Relaxed structures from a DFT study of one Ni atom on free-standing monolayer 1H-WSe2 with two Se vacancies, one in each face and as close as they can be

They can include metastable forms and reference structures, such as a clean host or a free molecule. Learned potentials proposed many of the starting structures, and made any amorphous part.

A slab (NiSe52W27, net moment 2 μB), relaxed in r2SCAN+rVV10:
80
Lattice="14.8463 8.5715 0 -14.8463 8.5715 0 0 0 17" pbc="T T F"
Se -4.933 2.847 6.766
Se -1.598 2.752 6.77
Se 1.596 2.752 6.77
Se 4.931 2.847 6.766
Se -9.928 5.731 6.771
Se -6.604 5.715 6.766
Se -3.288 5.684 6.766
Se -0.001 5.68 6.771
Se 3.285 5.684 6.766
Se 6.602 5.715 6.766
Se 9.926 5.731 6.771
Se -11.666 8.578 6.77
Se -8.282 8.575 6.766
Se -4.95 8.571 6.768
Se -1.65 8.567 6.766
Se 1.647 8.567 6.766
Se 4.948 8.571 6.768
Se 8.28 8.575 6.767
Se 11.663 8.579 6.771
Se -6.596 11.432 6.766
Se -0.001 11.447 6.766
Se 6.594 11.432 6.766
Se -3.28 11.455 6.766
Se 3.278 11.455 6.766
Se -1.586 14.383 6.77
Se 1.584 14.383 6.77
W -1.464 0.844 8.444
W 1.461 0.844 8.444
W -6.595 3.807 8.428
W -3.275 3.769 8.43
W -0.001 3.758 8.438
W 3.273 3.769 8.43
W 6.593 3.807 8.428
W -11.593 6.692 8.438
W -8.265 6.671 8.429
W -4.942 6.655 8.428
W -1.647 6.651 8.429
W 1.645 6.651 8.429
W 4.94 6.655 8.428
W 8.262 6.671 8.429
W 11.59 6.692 8.438
W -9.946 9.521 8.43
W -6.613 9.523 8.428
W -3.295 9.536 8.427
W -0.001 9.528 8.428
W 3.292 9.536 8.428
W 6.611 9.522 8.428
W 9.944 9.522 8.43
W -4.938 12.392 8.429
W -1.629 12.423 8.43
W 1.627 12.423 8.43
W 4.936 12.392 8.429
W -0.001 15.453 8.444
Se -4.938 2.85 10.09
Se -1.608 2.756 10.096
Se 1.605 2.756 10.095
Se 4.935 2.85 10.09
Se -9.92 5.727 10.093
Se -6.603 5.715 10.09
Se -3.29 5.686 10.091
Se -0.001 5.689 10.093
Se 3.288 5.686 10.091
Se 6.6 5.715 10.09
Se 9.918 5.726 10.093
Se -11.658 8.585 10.095
Se -8.278 8.577 10.091
Se -4.95 8.571 10.086
Se -1.65 8.568 10.09
Se 1.648 8.568 10.09
Se 4.948 8.571 10.086
Se 8.276 8.576 10.091
Se 11.655 8.585 10.096
Se -6.597 11.43 10.09
Se -0.001 11.442 10.09
Se 6.595 11.431 10.09
Se -3.281 11.451 10.091
Se 3.279 11.451 10.091
Se -1.585 14.373 10.095
Se 1.582 14.373 10.096
Ni 14.845 8.57 10.234

A slab (NiSe52W27, net moment 2 μB), relaxed in r2SCAN+rVV10:
80
Lattice="14.8463 8.5715 0 -14.8463 8.5715 0 0 0 17" pbc="T T F"
Se -1.667 2.871 6.783
Se 1.664 2.871 6.785
Se -6.612 5.719 6.826
Se -3.315 5.731 6.82
Se 3.311 5.731 6.821
Se 6.61 5.718 6.826
Se -11.53 8.577 6.785
Se -8.23 8.575 6.823
Se -4.951 8.571 6.835
Se -1.649 8.558 6.826
Se 1.646 8.559 6.827
Se 4.949 8.572 6.835
Se 8.226 8.575 6.821
Se 11.527 8.576 6.785
Se -6.59 11.437 6.826
Se -3.307 11.407 6.822
Se 3.307 11.409 6.822
Se 6.588 11.438 6.826
Se -1.654 14.265 6.785
Se 1.653 14.266 6.785
Se -4.964 2.864 6.851
Se 4.96 2.865 6.852
Se -9.93 5.733 6.864
Se -0.002 5.679 6.864
Se 9.928 5.731 6.865
Se -0.001 11.412 6.852
W -1.9 1.097 8.5
W 1.896 1.095 8.501
W -0.002 3.721 8.499
W -6.621 3.822 8.497
W -3.297 3.848 8.498
W 3.293 3.849 8.499
W 6.619 3.822 8.498
W -11.625 6.712 8.501
W -8.242 6.684 8.498
W -4.961 6.665 8.497
W -1.671 6.664 8.497
W 1.667 6.665 8.498
W 4.959 6.665 8.497
W 8.24 6.684 8.498
W 11.624 6.71 8.5
Ni 14.844 8.57 8.505
W -9.87 9.501 8.499
W -6.596 9.534 8.498
W -3.295 9.513 8.498
W -0.002 9.498 8.498
W 3.292 9.515 8.498
W 6.594 9.534 8.497
W 9.866 9.501 8.498
W -4.938 12.364 8.498
W -1.685 12.365 8.5
W 1.685 12.366 8.5
W 4.937 12.366 8.498
W 0 14.948 8.503
Se -4.964 2.865 10.145
Se 4.961 2.866 10.145
Se -9.928 5.732 10.134
Se -0.002 5.68 10.132
Se 9.926 5.73 10.132
Se 0 11.411 10.146
Se -1.668 2.874 10.215
Se 1.664 2.874 10.214
Se -6.612 5.718 10.169
Se -3.315 5.731 10.175
Se 3.312 5.733 10.174
Se 6.609 5.718 10.169
Se -11.528 8.578 10.216
Se -8.229 8.575 10.174
Se -4.951 8.571 10.161
Se -1.649 8.558 10.169
Se 1.646 8.559 10.168
Se 4.949 8.572 10.16
Se 8.226 8.574 10.174
Se 11.525 8.577 10.215
Se -6.591 11.436 10.17
Se -3.308 11.406 10.174
Se 3.308 11.408 10.175
Se 6.588 11.437 10.169
Se -1.656 14.263 10.216
Se 1.655 14.264 10.217
